Relaxed surfaces of Mo2SiB2 (I-4m2)

Miller indices refer to the conventional cell with roughly a = 3.1 Å, c = 21.5 Å. A slab's termination, or an adsorbate's site, needn't be the most stable one. Unless it was free, the lattice is the bulk crystal's, which may come from another functional.

A (001) slab (8 B, 8 Mo and 4 Si atoms), relaxed in RPBE with the first 13 atoms held:
20
Lattice="4.4706 0 0 0 4.4706 0 0 0 25.5339" pbc="T T F"
Si 0 0 6.109
Si 2.235 0 7.272
Si 0 2.235 7.269
Mo 0 0 8.798
Mo 2.235 2.235 8.786
B 2.235 0 9.592
B 0 2.235 9.592
B 1.118 1.118 10.569
B 3.353 3.353 10.569
Mo 3.353 1.118 11.226
Mo 1.118 3.353 11.226
Mo 1.118 1.118 13.103
Mo 3.353 3.353 13.103
B 3.341 1.107 13.808
B 1.13 3.364 13.808
B 0 2.235 14.766
B 2.235 0 14.866
Mo 0 0 15.532
Mo 2.235 2.235 15.531
Si 0 2.235 16.909

A (001) slab with O added as an adsorbate (16 B, 16 Mo, 1 O and 8 Si atoms), relaxed in RPBE with the first 30 atoms held:
41
Lattice="4.4706 4.4706 0 -4.4706 4.4706 0 0 0 25.5339" pbc="T T F"
Si 0 2.235 6.141
Si 0 6.706 6.141
Mo 0 0 7.519
Mo -2.235 2.235 7.521
Mo 2.235 2.235 7.521
Mo 0 4.471 7.519
B -2.235 4.471 8.187
B 2.235 4.471 8.187
B 0 2.235 8.278
B 0 6.706 8.278
B -1.118 1.118 9.273
B -3.353 3.353 9.273
B 1.118 3.353 9.273
B -1.118 5.588 9.273
Mo 1.118 1.118 9.931
Mo -1.118 3.353 9.931
Mo 3.353 3.353 9.931
Mo 1.118 5.588 9.931
Mo -1.118 1.118 11.808
Mo -3.353 3.353 11.808
Mo 1.118 3.353 11.808
Mo -1.118 5.588 11.808
B 1.118 1.118 12.465
B -1.118 3.353 12.465
B 3.353 3.353 12.465
B 1.118 5.588 12.465
B 0 2.235 13.442
B -2.235 4.471 13.442
B 2.235 4.471 13.442
B 0 6.706 13.442
Mo 0.001 0.004 14.264
Mo 2.22 2.233 14.258
Mo -0.021 4.472 14.263
Mo 2.217 6.712 14.256
Si -2.289 4.457 15.657
Si 2.122 4.456 15.668
Si 0.119 2.259 15.875
Si 0.111 6.69 15.876
Si 4.045 4.485 16.981
Si -0.114 4.495 17.143
O -1.859 4.479 17.277

A (001) slab with O added as an adsorbate (16 B, 16 Mo, 1 O and 8 Si atoms), relaxed in RPBE with the first 26 atoms held:
41
Lattice="4.4706 4.4706 0 -4.4706 4.4706 0 0 0 25.5339" pbc="T T F"
Si 0 0 6.109
Si 0 4.471 6.109
Si 0 2.235 7.269
Si -2.235 4.471 7.272
Si 2.235 4.471 7.272
Si 0 6.706 7.269
Mo 0 0 8.798
Mo -2.235 2.235 8.786
Mo 2.235 2.235 8.786
Mo 0 4.471 8.798
B 0 2.235 9.592
B -2.235 4.471 9.592
B 2.235 4.471 9.592
B 0 6.706 9.592
B 1.118 1.118 10.569
B -1.118 3.353 10.569
B 3.353 3.353 10.569
B 1.118 5.588 10.569
Mo -1.118 1.118 11.226
Mo -3.353 3.353 11.226
Mo 1.118 3.353 11.226
Mo -1.118 5.588 11.226
Mo 1.118 1.118 13.103
Mo -1.118 3.353 13.103
Mo 3.353 3.353 13.103
Mo 1.118 5.588 13.103
B -3.344 3.361 13.782
B 1.119 3.353 13.794
B -1.129 5.578 13.819
B 3.342 5.58 13.791
B 0.005 2.241 14.758
B 2.198 4.433 14.82
B 0.02 6.727 14.775
B -2.265 4.442 14.858
Mo 2.223 2.223 15.522
Mo -0.013 4.458 15.523
Mo 4.408 4.481 15.546
Mo 2.244 6.645 15.543
Si -0.033 6.672 16.911
Si 0.151 2.388 16.996
O -1.035 1.2 17.205

A (001) slab (16 B, 16 Mo and 8 Si atoms), relaxed in RPBE with the first 30 atoms held:
40
Lattice="4.4706 4.4706 0 -4.4706 4.4706 0 0 0 25.5339" pbc="T T F"
Si 0 2.235 6.141
Si 0 6.706 6.141
Mo 0 0 7.519
Mo -2.235 2.235 7.521
Mo 2.235 2.235 7.521
Mo 0 4.471 7.519
B -2.235 4.471 8.187
B 2.235 4.471 8.187
B 0 2.235 8.278
B 0 6.706 8.278
B -1.118 1.118 9.273
B -3.353 3.353 9.273
B 1.118 3.353 9.273
B -1.118 5.588 9.273
Mo 1.118 1.118 9.931
Mo -1.118 3.353 9.931
Mo 3.353 3.353 9.931
Mo 1.118 5.588 9.931
Mo -1.118 1.118 11.808
Mo -3.353 3.353 11.808
Mo 1.118 3.353 11.808
Mo -1.118 5.588 11.808
B 1.118 1.118 12.465
B -1.118 3.353 12.465
B 3.353 3.353 12.465
B 1.118 5.588 12.465
B 0 2.235 13.442
B -2.235 4.471 13.442
B 2.235 4.471 13.442
B 0 6.706 13.442
Mo -0.001 0.001 14.234
Mo -2.236 2.236 14.245
Mo 2.234 2.236 14.245
Mo -0.002 4.472 14.234
Si 0.006 2.239 15.768
Si -2.24 4.462 15.765
Si 2.231 4.463 15.765
Si 0.005 6.71 15.768
Si -0.01 4.479 16.927
Si 4.461 4.479 16.928
